Relaxed point defects in Li3Ga5N6 (Cm)

Each is one defect in a periodic cell, named by the atoms that it adds and removes. Nearby atoms may have rearranged, and its site needn't be the most stable one. Unless it was free, the lattice is the bulk crystal's, which may come from another functional.

One Ga vacancy (Ga39Li24N48, charge -2, atomic moments summing to 0.7 μB), loosely relaxed in r2SCAN:
111
Lattice="-3.7784 6.5024 8.0333 3.7784 6.5024 -8.0333 -11.2237 0 -0.0018" pbc="T T T"
N -1.902 6.504 -7.6
N -7.516 6.504 -7.547
Li -0.048 6.504 -7.214
Ga -5.595 6.503 -7.003
Li 0.912 5.12 -5.562
Li 0.911 7.889 -5.562
Li -7.715 6.504 -5.501
Li -1.941 6.503 -5.501
Li -4.509 5.008 -5.239
Li -4.511 8.003 -5.241
N -8.426 4.782 -4.967
N -2.648 4.763 -5.021
N -8.426 8.226 -4.968
N -2.65 8.243 -5.021
N -5.852 6.504 -4.919
N -0.073 6.504 -4.696
Ga -6.601 4.874 -4.066
Ga -1.008 4.92 -4.066
Ga -6.601 8.133 -4.066
Ga -1.009 8.087 -4.066
Li -3.681 3.32 -3.929
Li 1.797 6.504 -3.88
Li -3.681 9.684 -3.929
N -9.339 3.231 -2.161
N -9.339 9.777 -2.161
N -6.602 4.886 -2.122
N -0.948 4.865 -2.115
N -6.602 8.122 -2.121
N -0.948 8.143 -2.115
N -3.742 3.241 -1.994
N -9.365 6.504 -1.969
N -3.742 9.766 -1.993
N -3.742 6.504 -1.808
Ga -5.598 3.267 -1.559
Ga 0.009 6.504 -1.552
Ga -5.598 9.741 -1.559
Ga -2.855 1.627 -1.464
Ga 0.015 3.246 -1.515
Ga -2.798 4.802 -1.469
Ga -8.473 4.885 -1.457
Ga -5.687 6.504 -1.542
Ga -8.472 8.123 -1.456
Ga -2.797 8.206 -1.467
Ga 0.015 9.763 -1.514
Ga -2.855 11.38 -1.464
Ga -8.436 1.583 -1.405
Ga -8.436 11.424 -1.405
N -11.243 3.247 0.407
N -5.65 6.504 0.388
Li -3.73 6.504 0.42
N -11.243 9.762 0.408
N -8.398 1.582 0.541
N -2.823 1.638 0.498
N -5.614 3.296 0.457
N -8.412 4.882 0.512
N -2.762 4.858 0.504
N -11.225 6.504 0.505
N -8.412 8.126 0.513
N -2.762 8.15 0.505
N -5.614 9.712 0.458
N -8.398 11.426 0.54
N -2.823 11.37 0.499
Li -9.337 3.192 0.798
Li -9.337 9.816 0.801
Ga -0.978 1.68 0.932
Ga -3.712 3.264 0.923
Ga -6.563 4.929 0.924
Ga -6.563 8.078 0.923
Ga -3.712 9.744 0.925
Ga -0.979 11.327 0.932
Ga -6.55 1.619 1.028
Ga -0.921 4.831 0.951
Ga -9.306 6.504 0.978
Ga -0.921 8.177 0.951
Ga -6.549 11.387 1.027
Li -11.055 3.236 2.345
Li -5.352 6.504 2.304
Li -11.055 9.771 2.345
Li -2.833 5.188 2.437
Li -2.832 7.819 2.438
Li -5.659 3.345 2.499
Li -8.378 4.501 2.463
Li -8.378 8.505 2.464
Li -5.658 9.661 2.5
Li -11.333 6.504 2.563
N -12.115 4.82 3.073
N -6.501 4.976 3.062
N -6.502 8.031 3.063
N -12.115 8.187 3.073
N -3.743 3.31 3.172
N -9.375 6.503 3.171
N -3.742 9.696 3.171
N -9.426 3.204 3.349
N -9.425 9.803 3.347
N -3.788 6.503 3.413
Ga -1.866 3.284 3.902
Ga -7.456 6.503 3.881
Ga -1.866 9.723 3.902
Ga -10.303 4.798 4.011
Ga -4.71 4.934 4.028
Ga -4.71 8.072 4.028
Ga -10.303 8.21 4.01
Li -13.111 6.503 4.162
N -10.345 4.876 5.932
N -4.745 4.873 5.948
N -7.532 6.503 5.853
N -10.345 8.132 5.931
N -4.745 8.134 5.948
N -13.136 6.503 6.063
Ga -3.756 6.504 6.507
Ga -9.413 6.504 6.565

One interstitial N atom (Ga40Li24N49, charge +1, atomic moments summing to 1.5 μB), loosely relaxed in r2SCAN:
113
Lattice="-3.7784 6.5024 8.0333 3.7784 6.5024 -8.0333 -11.2237 0 -0.0018" pbc="T T T"
N -1.86 6.501 -7.584
N -7.497 6.514 -7.516
Li 0.038 6.502 -7.544
Ga -5.586 6.526 -7.137
Li -1.603 6.509 -5.682
Li -4.619 4.867 -5.586
Li 0.951 5.218 -5.556
Li 0.934 7.815 -5.561
Li -4.641 8.448 -5.55
Li -7.636 6.541 -5.513
N -8.365 4.817 -4.911
N -2.755 4.964 -4.921
N -2.76 8.062 -4.927
N -8.377 8.21 -4.925
N -5.637 6.495 -4.806
N -0.03 6.51 -4.557
Ga -3.667 6.533 -4.064
Ga -0.967 4.916 -4.003
Ga -0.97 8.104 -4
Ga -6.554 8.217 -4.026
Ga -6.701 5.046 -3.903
Li -3.786 9.828 -3.872
Li -9.396 6.538 -3.77
N -9.376 3.224 -2.163
N -9.363 9.776 -2.177
N -1.004 4.848 -2.088
N -3.746 6.51 -2.11
N -6.555 8.134 -2.11
N -0.994 8.163 -2.082
N -6.613 1.611 -1.966
N -3.779 3.24 -1.991
N -6.587 4.9 -2.028
N -3.765 9.764 -1.954
N -9.395 6.486 -1.798
Ga -0.1 6.503 -1.6
Ga -5.605 3.247 -1.489
Ga -0.029 3.248 -1.496
Ga -8.445 4.791 -1.464
Ga -5.626 6.525 -1.468
Ga -8.411 8.185 -1.527
Ga -5.597 9.758 -1.489
Ga -0.001 9.758 -1.492
Ga -8.495 1.605 -1.393
Ga -2.848 1.669 -1.427
Ga -2.875 4.83 -1.446
Ga -2.86 8.177 -1.43
Ga -2.834 11.335 -1.417
Ga -8.466 11.416 -1.44
Ga -9.361 6.489 0.342
N -11.267 3.262 0.417
N -5.655 6.503 0.441
N -8.371 8.092 0.407
N -11.236 9.752 0.433
N -2.816 1.656 0.536
N -5.656 3.256 0.541
N -8.419 4.857 0.49
N -2.826 4.852 0.516
N -11.302 6.5 0.456
N -2.801 8.152 0.535
N -5.634 9.754 0.546
N -8.405 11.441 0.504
N -8.427 1.628 0.554
Li -3.759 6.505 0.56
N -2.794 11.357 0.55
Li -9.387 3.254 0.738
Li -9.297 9.742 0.683
Ga -0.973 1.696 0.945
Ga -0.984 4.831 0.938
Ga -0.953 8.175 0.932
Ga -0.947 11.325 0.934
Ga -6.573 1.569 0.96
Ga -3.744 3.254 0.996
Ga -6.591 4.931 0.975
Ga -6.565 8.087 0.964
Ga -3.719 9.754 1.005
Ga -6.562 11.427 0.955
Li -11.068 3.283 2.349
Li -8.516 7.882 2.321
Li -8.558 4.767 2.444
Li -5.427 6.494 2.36
Li -11.038 9.738 2.379
Li -2.857 5.184 2.454
Li -11.219 6.467 2.453
Li -2.831 7.796 2.465
Li -5.794 3.263 2.574
Li -5.779 9.745 2.568
N -9.057 9.639 2.651
N -12.154 4.829 3.084
N -6.561 4.954 3.12
N -6.546 8.026 3.115
N -12.127 8.181 3.102
N -3.805 3.258 3.194
N -3.789 9.748 3.199
N -9.443 3.284 3.35
N -9.427 6.495 3.425
N -3.822 6.494 3.416
N -9.611 9.763 3.806
Ga -1.88 3.278 3.894
Ga -1.883 9.735 3.917
Ga -4.744 4.926 4.043
Ga -7.468 6.482 4.023
Ga -4.739 8.062 4.039
Ga -10.36 4.817 4.08
Li -7.472 9.675 4.103
Li -13.138 6.463 4.161
Ga -10.505 7.951 4.194
N -10.37 4.863 5.998
N -4.749 4.865 5.967
N -7.505 6.497 5.975
N -4.759 8.136 5.96
N -13.159 6.512 6.088
Ga -3.787 6.504 6.5
Ga -9.402 6.48 6.569

One interstitial N atom (Ga40Li24N49, charge +3), loosely relaxed in r2SCAN:
113
Lattice="-3.7784 6.5024 8.0333 3.7784 6.5024 -8.0333 -11.2237 0 -0.0018" pbc="T T T"
N -1.88 6.521 -7.636
N -7.503 6.513 -7.487
Li 0.013 6.509 -7.413
Ga -5.59 6.521 -7.016
Li -1.646 6.519 -5.709
Li -4.666 4.6 -5.601
Li -4.652 8.439 -5.602
Li 0.917 5.165 -5.537
Li 0.925 7.834 -5.544
Li -7.638 6.504 -5.445
N -2.778 4.968 -4.966
N -2.769 8.071 -4.955
N -8.37 4.789 -4.937
N -5.626 6.509 -4.88
N -8.357 8.216 -4.944
N -0.054 6.511 -4.619
Ga -3.702 6.517 -4.12
Ga -6.552 4.819 -4.022
Ga -0.991 4.965 -3.998
Ga -0.981 8.069 -3.997
Ga -6.542 8.193 -4.029
Li -3.783 3.316 -3.859
Li -3.757 9.71 -3.854
Li -9.389 6.494 -3.821
N -9.378 3.278 -2.151
N -9.389 9.738 -2.173
N -6.582 4.894 -2.105
N -0.998 4.875 -2.08
N -3.744 6.517 -2.132
N -6.582 8.132 -2.108
N -0.993 8.149 -2.078
N -1.061 1.668 -2.019
N -1.021 11.36 -2.014
N -3.791 3.265 -1.948
N -9.379 6.507 -1.899
N -3.784 9.764 -1.947
Ga -8.476 1.698 -1.46
Ga -5.63 3.272 -1.518
Ga -0.029 3.285 -1.473
Ga -8.439 4.901 -1.47
Ga -5.631 6.512 -1.524
Ga -0.023 6.51 -1.543
Ga -8.441 8.109 -1.477
Ga -0.029 9.732 -1.462
Ga -5.624 9.754 -1.525
Ga -8.456 11.262 -1.465
Ga -2.929 1.674 -1.392
Ga -2.861 4.847 -1.442
Ga -2.855 8.18 -1.437
Ga -2.915 11.355 -1.4
N -11.26 3.27 0.428
N -5.603 6.526 0.423
Li -3.723 6.513 0.352
N -11.262 9.749 0.435
N -8.457 11.451 0.433
N -8.446 1.586 0.459
N -5.651 3.26 0.516
N -8.359 4.888 0.502
N -11.241 6.508 0.481
N -8.377 8.144 0.491
N -5.661 9.782 0.502
N -2.819 1.656 0.557
Li -9.359 3.273 0.61
N -2.811 4.883 0.558
N -2.812 8.14 0.562
Li -9.369 9.757 0.633
N -2.819 11.364 0.552
Ga -9.291 6.509 0.747
Ga -6.583 1.582 0.92
Ga -0.953 4.851 0.946
Ga -6.518 4.957 0.937
Ga -6.54 8.088 0.915
Ga -3.74 9.752 0.95
Ga -6.59 11.466 0.909
Ga -0.98 1.725 1.001
Ga -3.737 3.267 0.953
Ga -0.955 8.165 0.952
Ga -0.983 11.293 1.007
Li -10.996 3.282 2.333
Li -11.009 9.735 2.342
Li -8.406 4.644 2.446
Li -11.137 6.512 2.413
Li -5.28 6.556 2.372
Li -8.428 8.375 2.442
Li -5.774 3.244 2.522
Li -2.784 5.115 2.516
Li -2.799 7.875 2.54
Li -5.801 9.813 2.487
N -12.085 4.822 3.082
N -6.409 5.006 3.116
N -6.47 8.057 3.101
N -12.066 8.177 3.076
N -3.778 3.26 3.217
N -9.326 6.506 3.242
N -3.803 9.758 3.213
N -9.385 3.257 3.361
N -9.395 9.765 3.355
N -3.602 6.463 3.817
Ga -13.058 3.245 3.904
Ga -13.069 9.738 3.924
Ga -10.25 4.819 4.01
Ga -7.431 6.511 3.956
Ga -10.26 8.198 4.02
Ga -4.767 4.73 4.135
Li -12.327 6.439 4.123
Ga -4.884 8.378 4.134
N -2.83 7.135 4.645
N -13.417 6.602 5.765
N -10.412 4.909 5.925
N -7.537 6.51 5.917
N -10.405 8.127 5.937
Ga -9.425 6.521 6.518
Ga -4.064 6.504 6.681

One interstitial N atom (Ga40Li24N49, charge -1), loosely relaxed in r2SCAN:
113
Lattice="-3.7784 6.5024 8.0333 3.7784 6.5024 -8.0333 -11.2237 0 -0.0018" pbc="T T T"
N -1.886 6.504 -7.706
Li 0.004 6.503 -7.599
N -7.476 6.504 -7.498
Ga -5.566 6.502 -7.006
Li -1.625 6.503 -5.742
Li 0.921 5.202 -5.59
Li 0.921 7.807 -5.589
Li -4.635 4.531 -5.545
Li -7.611 6.504 -5.46
Li -4.639 8.473 -5.545
N -8.369 4.823 -4.936
N -2.756 4.957 -4.94
N -2.757 8.05 -4.938
N -8.368 8.184 -4.936
N -5.626 6.504 -4.827
N -0.048 6.503 -4.625
Ga -3.692 6.503 -4.122
Ga -6.553 4.837 -4.006
Ga -0.969 4.94 -4.001
Ga -0.969 8.066 -4
Ga -6.554 8.169 -4.004
Li -3.753 3.203 -3.851
Li -3.753 9.8 -3.851
Li -9.377 6.503 -3.848
N -9.378 3.263 -2.153
N -9.375 9.743 -2.153
N -6.569 4.897 -2.09
N -0.974 4.881 -2.076
N -3.737 6.503 -2.138
N -6.569 8.109 -2.089
N -0.972 8.127 -2.076
N -6.655 1.735 -1.931
N -3.76 3.253 -1.943
N -9.366 6.503 -1.933
N -3.759 9.752 -1.943
N -6.657 11.272 -1.929
Ga -2.838 1.652 -1.461
Ga -5.602 3.289 -1.469
Ga -0.019 3.268 -1.497
Ga -8.438 4.89 -1.462
Ga -5.626 6.503 -1.505
Ga 0.008 6.503 -1.503
Ga -8.439 8.115 -1.461
Ga -5.601 9.719 -1.47
Ga -0.015 9.74 -1.496
Ga -2.839 11.354 -1.461
Ga -8.508 1.625 -1.381
Ga -2.841 4.849 -1.448
Ga -2.839 8.157 -1.449
Ga -8.511 11.381 -1.38
N -11.263 3.259 0.424
N -5.631 6.503 0.419
N -11.263 9.748 0.424
N -2.795 1.638 0.511
N -5.619 3.257 0.548
N -8.367 4.87 0.472
N -2.792 4.859 0.518
N -11.232 6.503 0.539
Li -3.733 6.503 0.507
N -8.366 8.135 0.472
N -2.791 8.146 0.518
N -5.618 9.75 0.548
N -2.795 11.369 0.511
N -8.452 1.616 0.577
Li -9.368 3.276 0.615
Li -9.368 9.729 0.627
N -8.451 11.389 0.579
Ga -6.574 1.566 0.878
Ga -9.273 6.503 0.91
Ga -6.573 11.44 0.877
Ga -0.955 1.677 0.961
Ga -3.71 3.247 0.961
Ga -0.949 4.84 0.983
Ga -6.547 4.924 0.982
Ga -6.546 8.082 0.982
Ga -0.949 8.166 0.983
Ga -3.709 9.759 0.961
Ga -0.955 11.329 0.96
Li -11.033 3.259 2.349
Li -5.317 6.503 2.32
Li -11.036 9.748 2.35
Li -8.473 4.637 2.481
Li -2.835 5.185 2.457
Li -2.836 7.823 2.457
Li -8.469 8.368 2.482
Li -5.74 3.217 2.552
Li -5.74 9.789 2.552
Li -11.316 6.504 2.667
N -8.935 6.504 2.86
N -12.214 4.756 3.085
N -6.43 4.915 3.089
N -6.431 8.092 3.091
N -12.214 8.25 3.083
N -3.787 3.215 3.194
N -3.787 9.789 3.194
N -9.458 3.28 3.428
N -3.778 6.503 3.433
N -9.458 9.726 3.424
Ga -1.906 3.217 3.906
Ga -7.312 6.502 3.865
Ga -1.905 9.789 3.906
Ga -4.685 4.904 4.033
N -9.91 6.502 3.986
Ga -4.686 8.101 4.034
Ga -10.513 4.718 4.187
Li -13.138 6.503 4.191
Ga -10.512 8.288 4.185
N -7.477 6.503 5.849
N -4.736 4.864 5.959
N -4.734 8.139 5.96
N -13.143 6.504 6.111
Ga -9.448 6.503 6.318
Ga -3.77 6.501 6.527

One interstitial N atom (Ga40Li24N49, charge -3), loosely relaxed in r2SCAN:
113
Lattice="-3.7784 6.5024 8.0333 3.7784 6.5024 -8.0333 -11.2237 0 -0.0018" pbc="T T T"
N -1.911 6.516 -7.716
Ga -5.587 6.516 -7.63
N -7.568 6.488 -7.528
Li -0.034 6.494 -7.513
Li -1.78 6.324 -5.754
Li -4.589 4.712 -5.672
Li 0.906 5.173 -5.58
Li 0.906 7.779 -5.597
Li -4.75 8.27 -5.585
Li -7.439 6.474 -5.539
N -8.358 4.829 -4.963
N -8.364 8.13 -4.959
N -2.785 8.03 -4.931
N -2.788 4.926 -4.716
N -5.612 6.502 -4.67
N -0.079 6.474 -4.677
Ga -6.506 4.819 -3.99
Ga -0.993 4.935 -3.961
Ga -3.712 6.48 -4.028
Ga -0.989 8.025 -4.035
Ga -6.563 8.122 -3.967
Li -9.325 6.49 -3.917
Li -3.762 9.697 -3.893
Li -3.797 3.318 -3.845
N -9.375 3.318 -2.187
N -9.35 9.789 -2.241
N -6.583 4.916 -2.063
N -6.571 8.04 -2.058
N -0.913 8.119 -2.103
N -6.554 1.89 -1.985
N -0.931 4.891 -2.041
N -9.345 6.544 -1.998
N -3.713 6.516 -2.043
N -3.663 9.67 -1.99
N -3.757 3.296 -1.93
N -6.417 11.037 -1.694
Ga -8.378 11.496 -1.714
Ga -8.409 1.742 -1.479
Ga -2.923 1.663 -1.459
Ga -0.016 3.248 -1.508
Ga -8.446 4.951 -1.455
Ga -5.619 6.47 -1.477
Ga 0.055 6.509 -1.492
Ga -8.439 8.146 -1.459
Ga -5.452 9.495 -1.45
Ga 0.01 9.767 -1.525
Ga -2.91 11.335 -1.463
Ga -5.575 3.365 -1.436
Ga -2.804 4.853 -1.43
Ga -2.745 8.131 -1.409
Ga -6.546 11.324 0.341
N -11.253 3.212 0.398
N -5.641 6.474 0.45
N -11.258 9.752 0.393
N -8.426 11.394 0.384
N -2.829 1.643 0.517
N -8.412 1.665 0.506
N -8.409 4.908 0.498
N -2.793 4.861 0.523
N -11.22 6.49 0.52
Li -3.738 6.499 0.457
N -8.386 8.145 0.481
N -2.758 8.124 0.548
N -2.833 11.337 0.514
Li -9.363 3.277 0.577
N -5.629 3.267 0.585
N -5.558 9.638 0.59
Li -9.353 9.783 0.567
Ga -6.574 1.56 0.936
Ga -0.98 1.664 0.976
Ga -3.719 3.267 1.002
Ga -0.938 4.806 0.973
Ga -6.583 4.917 1.003
Ga -9.304 6.536 1.009
Ga -6.565 8.045 1.005
Ga -0.908 8.152 1.002
Ga -0.98 11.309 0.965
Ga -3.691 9.71 1.053
Li -5.338 6.489 2.345
Li -11.001 3.23 2.351
Li -10.996 9.751 2.351
Li -8.521 4.62 2.491
Li -2.793 5.236 2.475
Li -2.787 7.762 2.487
Li -8.478 8.429 2.474
Li -5.863 9.867 2.524
Li -5.778 3.22 2.57
Li -11.38 6.408 2.839
N -12.2 4.655 2.938
N -9.218 6.552 2.992
N -12.168 8.262 3.02
N -6.509 4.935 3.094
N -6.494 8.066 3.077
N -3.82 3.215 3.184
N -3.783 9.77 3.206
N -9.428 9.752 3.383
N -9.442 3.231 3.452
N -3.787 6.505 3.492
Ga -1.882 3.203 3.828
Ga -7.459 6.518 3.862
Ga -1.853 9.788 3.874
Ga -4.729 4.904 4.028
Ga -4.742 8.12 4.004
Ga -10.392 8.086 4.106
Ga -10.345 4.757 4.201
Li -13.049 6.603 4.4
N -11.1 6.303 4.901
N -7.576 6.502 5.843
N -4.798 4.859 5.947
N -4.834 8.184 5.926
Ga -9.583 6.53 6.327
N -13.313 6.635 6.375
Ga -3.959 6.539 6.502

One interstitial N atom (Ga40Li24N49, charge +2, atomic moments summing to 0.8 μB), loosely relaxed in r2SCAN:
113
Lattice="-3.7784 6.5024 8.0333 3.7784 6.5024 -8.0333 -11.2237 0 -0.0018" pbc="T T T"
N -1.866 6.501 -7.582
N -7.501 6.518 -7.523
Li 0.035 6.501 -7.538
Ga -5.592 6.535 -7.155
Li -1.6 6.503 -5.682
Li -4.611 4.916 -5.585
Li 0.961 5.21 -5.556
Li 0.932 7.813 -5.568
Li -7.645 6.551 -5.531
Li -4.651 8.446 -5.546
N -8.332 4.801 -4.899
N -2.753 4.958 -4.914
N -2.759 8.059 -4.925
N -8.387 8.207 -4.924
N -5.637 6.506 -4.801
N -0.026 6.508 -4.561
Ga -3.657 6.544 -4.051
Ga -0.954 4.918 -4
Ga -0.966 8.103 -4
Ga -6.57 8.228 -4.018
Li -3.532 3.217 -3.892
Ga -6.714 5.127 -3.889
Li -3.791 9.829 -3.868
Li -9.402 6.562 -3.767
N -9.377 3.224 -2.155
N -9.364 9.778 -2.169
N -1.014 4.845 -2.087
N -3.747 6.513 -2.106
N -6.56 8.133 -2.102
N -0.992 8.159 -2.079
N -6.609 1.619 -1.974
N -3.805 3.243 -2.006
N -6.582 4.89 -2.037
N -3.764 9.765 -1.95
N -9.395 6.486 -1.803
Ga -0.102 6.494 -1.605
Ga -5.616 3.246 -1.455
Ga -0.033 3.25 -1.493
Ga -8.447 4.789 -1.466
Ga -5.623 6.527 -1.464
Ga -8.416 8.183 -1.527
Ga -5.596 9.759 -1.49
Ga -0.002 9.756 -1.497
Ga -8.497 1.61 -1.389
Ga -2.858 1.669 -1.429
Ga -2.885 4.834 -1.443
Ga -2.859 8.179 -1.432
Ga -2.833 11.336 -1.42
Ga -8.465 11.42 -1.44
Ga -9.37 6.478 0.331
N -11.27 3.261 0.418
N -5.665 6.505 0.441
N -8.393 8.093 0.421
N -11.222 9.747 0.447
N -2.825 1.662 0.529
N -5.662 3.256 0.548
N -2.838 4.849 0.513
N -8.419 4.857 0.487
N -11.306 6.492 0.452
N -2.799 8.15 0.535
N -5.633 9.754 0.543
N -8.417 11.436 0.519
N -8.425 1.63 0.555
Li -3.765 6.507 0.556
Li -9.294 9.747 0.597
N -2.788 11.358 0.55
Li -9.39 3.254 0.734
Ga -0.982 1.7 0.938
Ga -0.996 4.823 0.933
Ga -0.953 8.161 0.909
Ga -0.942 11.332 0.906
Ga -6.564 11.425 0.948
Ga -6.576 1.567 0.976
Ga -3.75 3.254 1.016
Ga -6.596 4.933 0.983
Ga -6.574 8.093 0.95
Ga -3.711 9.755 0.994
Li -11.072 3.282 2.346
Li -8.516 7.814 2.312
Li -8.57 4.76 2.444
Li -11.222 6.447 2.436
Li -5.432 6.499 2.356
Li -11.095 9.733 2.364
Li -2.865 5.189 2.451
Li -2.832 7.801 2.463
Li -5.744 9.747 2.54
Li -5.802 3.265 2.58
N -8.896 9.619 2.735
N -12.164 4.827 3.086
N -6.566 4.96 3.121
N -6.562 8.04 3.113
N -12.112 8.182 3.115
N -3.812 3.26 3.194
N -3.779 9.748 3.201
N -9.449 3.281 3.358
N -9.435 6.479 3.431
N -3.83 6.501 3.418
N -9.587 9.753 3.711
Ga -1.887 3.277 3.894
Ga -1.885 9.732 3.937
Ga -4.749 4.928 4.046
Ga -7.47 6.475 4.034
Ga -4.733 8.067 4.044
Ga -10.373 4.804 4.087
Li -13.148 6.45 4.165
Ga -10.541 7.867 4.213
N -10.371 4.866 6.005
N -4.745 4.866 5.972
N -7.507 6.497 5.977
N -4.768 8.143 5.96
N -13.156 6.515 6.092
Ga -3.788 6.512 6.492
Ga -9.399 6.479 6.576

One interstitial N atom (Ga40Li24N49, charge -2, atomic moments summing to 0.7 μB), loosely relaxed in r2SCAN:
113
Lattice="-3.7784 6.5024 8.0333 3.7784 6.5024 -8.0333 -11.2237 0 -0.0018" pbc="T T T"
Ga -5.57 6.505 -7.619
N -1.827 6.56 -7.582
N -7.555 6.494 -7.504
Li 0.042 6.509 -7.3
Li -4.628 4.698 -5.671
Li -1.758 6.38 -5.68
Li 0.935 7.839 -5.552
Li -4.782 8.273 -5.569
Li 0.936 5.15 -5.541
Li -7.433 6.486 -5.52
N -8.346 4.825 -4.951
N -2.792 8.048 -4.912
N -8.354 8.139 -4.931
N -2.779 4.941 -4.77
N -5.627 6.516 -4.654
N -0.064 6.488 -4.68
Ga -6.523 4.827 -3.988
Ga -0.974 4.933 -3.977
Ga -3.727 6.489 -4.05
Ga -0.985 8.046 -4.025
Ga -6.587 8.169 -3.959
Li -3.781 3.306 -3.87
Li -9.314 6.5 -3.908
Li -3.748 9.68 -3.877
N -9.328 3.291 -2.187
N -9.356 9.733 -2.218
N -6.578 4.865 -2.054
N -0.94 4.875 -2.057
N -3.73 6.519 -2.076
N -0.929 8.113 -2.093
N -3.771 3.237 -1.969
N -9.341 6.512 -1.988
N -6.569 8.119 -2.035
N -3.665 9.706 -1.972
Ga -8.389 11.454 -1.778
N -6.288 11.31 -1.738
Ga -5.601 3.248 -1.504
Ga 0.019 3.238 -1.525
Ga -2.851 4.833 -1.491
Ga -5.632 6.485 -1.501
Ga 0.049 6.503 -1.504
Ga 0.013 9.754 -1.523
Ga -8.399 1.715 -1.447
Ga -2.839 1.679 -1.424
Ga -8.446 4.93 -1.437
Ga -8.455 8.117 -1.445
Ga -2.766 8.139 -1.422
Ga -5.468 9.627 -1.446
Ga -2.846 11.338 -1.427
N -11.232 3.216 0.372
N -2.857 4.861 0.434
N -5.652 6.494 0.426
Li -3.752 6.515 0.388
N -11.254 9.758 0.396
N -8.392 11.382 0.374
N -8.38 1.662 0.523
N -2.792 1.663 0.536
N -5.651 3.25 0.538
N -8.414 4.911 0.525
N -11.241 6.485 0.518
N -8.416 8.11 0.517
N -2.761 8.129 0.541
Li -9.343 9.777 0.492
N -2.816 11.34 0.535
Ga -6.538 11.402 0.489
Li -9.355 3.269 0.61
N -5.583 9.684 0.571
Ga -1.002 4.787 0.859
Ga -6.572 1.579 1.023
Ga -0.946 1.686 1.013
Ga -3.733 3.264 0.975
Ga -6.571 4.924 0.968
Ga -9.346 6.508 1.033
Ga -6.575 8.06 0.978
Ga -0.907 8.161 0.986
Ga -3.692 9.719 1.033
Ga -0.966 11.319 0.979
Li -5.344 6.501 2.325
Li -10.978 9.77 2.328
Li -11.003 3.324 2.358
Li -2.881 5.249 2.39
Li -8.453 4.592 2.485
Li -2.788 7.763 2.468
Li -8.442 8.456 2.469
Li -5.842 9.858 2.519
Li -5.778 3.246 2.578
N -12.376 4.573 2.736
Li -11.577 6.326 2.777
N -12.132 8.251 3.037
N -6.511 4.957 3.092
N -6.502 8.085 3.07
N -3.857 3.21 3.193
N -9.27 6.53 3.163
N -3.768 9.768 3.2
N -9.424 9.756 3.394
N -9.43 3.26 3.455
N -3.815 6.519 3.477
Ga -1.891 3.239 3.83
Ga -7.416 6.54 3.894
Ga -1.829 9.78 3.876
Ga -4.724 4.908 4.032
Ga -10.356 8.099 4
Ga -4.744 8.129 3.999
Ga -10.128 4.856 4.263
N -11.703 5.731 4.539
Li -13.273 6.693 4.45
N -7.442 6.519 5.878
N -10.327 8.124 5.945
N -4.784 8.179 5.919
N -4.758 4.863 5.954
N -13.277 6.643 6.442
Ga -3.93 6.539 6.54
Ga -9.289 6.57 6.562

One interstitial Li atom (Ga40Li25N48, charge +1), relaxed in r2SCAN:
113
Lattice="-3.7784 6.5024 8.0333 3.7784 6.5024 -8.0333 -11.2237 0 -0.0018" pbc="T T T"
N -1.865 6.514 -7.599
N -7.464 6.508 -7.502
Li 0.03 6.502 -7.398
Ga -5.548 6.505 -7.088
Li -1.634 6.519 -5.675
Li -4.677 4.59 -5.565
Li 0.954 7.843 -5.565
Li -4.722 8.438 -5.595
Li 0.965 5.18 -5.539
Li -7.573 6.522 -5.455
N -8.355 4.816 -4.925
N -2.751 4.954 -4.93
N -2.744 8.048 -4.943
N -8.343 8.221 -4.931
N -5.617 6.521 -4.823
N -0.031 6.511 -4.636
Ga -3.7 6.498 -4.114
Ga -6.561 4.835 -3.989
Ga -0.945 4.939 -3.996
Ga -0.932 8.084 -3.995
Ga -6.561 8.194 -3.965
Li -3.634 9.473 -3.887
Li -3.755 3.271 -3.847
Li -9.359 6.512 -3.847
N -9.347 3.254 -2.134
N -6.578 4.884 -2.069
N -0.966 4.877 -2.078
N -3.737 6.512 -2.136
N -0.968 8.145 -2.072
N -9.333 9.758 -2.14
N -6.581 8.111 -2.047
N -3.766 9.783 -1.956
N -3.756 3.24 -1.935
N -9.372 6.509 -1.938
Ga -8.447 1.602 -1.45
Ga -5.605 3.257 -1.511
Ga -0.015 3.256 -1.51
Ga -2.837 4.848 -1.45
Ga -5.619 6.491 -1.492
Ga 0.004 6.507 -1.51
Ga 0.007 9.758 -1.496
Ga -2.838 1.638 -1.446
Ga -8.451 4.915 -1.45
Ga -8.459 8.102 -1.435
Ga -2.838 8.165 -1.435
Ga -5.632 9.702 -1.425
Ga -8.437 11.406 -1.437
Ga -2.774 11.354 -1.368
N -11.255 3.257 0.415
Li -9.355 3.26 0.448
N -5.645 6.5 0.432
N -11.252 9.764 0.424
N -8.412 1.617 0.52
N -2.793 1.634 0.52
N -5.643 3.256 0.532
N -8.414 4.9 0.522
N -2.799 4.86 0.516
N -11.258 6.511 0.526
Li -3.743 6.506 0.541
N -8.408 8.118 0.529
N -2.801 8.161 0.522
N -8.394 11.401 0.523
Li -9.357 9.764 0.558
N -5.634 9.756 0.557
N -2.785 11.363 0.56
Ga -3.718 3.247 0.928
Ga -0.959 4.829 0.946
Ga -9.338 6.508 0.944
Ga -6.573 1.586 0.967
Ga -0.948 1.681 0.954
Ga -6.575 4.927 0.959
Ga -6.567 8.071 0.972
Ga -0.953 8.194 0.952
Ga -3.714 9.758 1.012
Ga -0.933 11.339 0.988
Ga -6.559 11.441 0.982
Li -10.966 3.242 2.325
Li -5.382 6.498 2.339
Li -8.463 8.466 2.448
Li -11.012 9.755 2.35
Li -8.466 4.579 2.457
Li -2.863 5.159 2.461
Li -11.386 6.532 2.539
Li -2.822 7.81 2.464
Li -5.727 3.265 2.554
Li -5.756 9.766 2.579
N -12.175 4.816 3.079
N -6.555 4.948 3.139
N -6.517 8.085 3.087
N -12.142 8.209 3.099
N -3.786 3.257 3.209
N -9.405 6.504 3.212
N -3.78 9.76 3.206
N -3.817 6.501 3.415
N -9.426 9.764 3.414
N -9.4 3.298 3.501
Ga -1.872 3.249 3.92
Ga -7.447 6.588 3.87
Ga -1.855 9.757 3.926
Ga -10.467 4.855 4.004
Ga -4.708 8.086 4.039
Ga -10.34 8.186 4.039
Ga -4.735 4.934 4.059
Li -13.156 6.503 4.18
Li -8.347 4.632 4.972
N -10.313 4.879 5.944
N -7.526 6.458 5.867
N -4.726 4.877 5.978
N -10.356 8.131 5.96
N -4.743 8.128 5.959
N -13.126 6.499 6.088
Ga -3.75 6.508 6.527
Ga -9.412 6.536 6.56
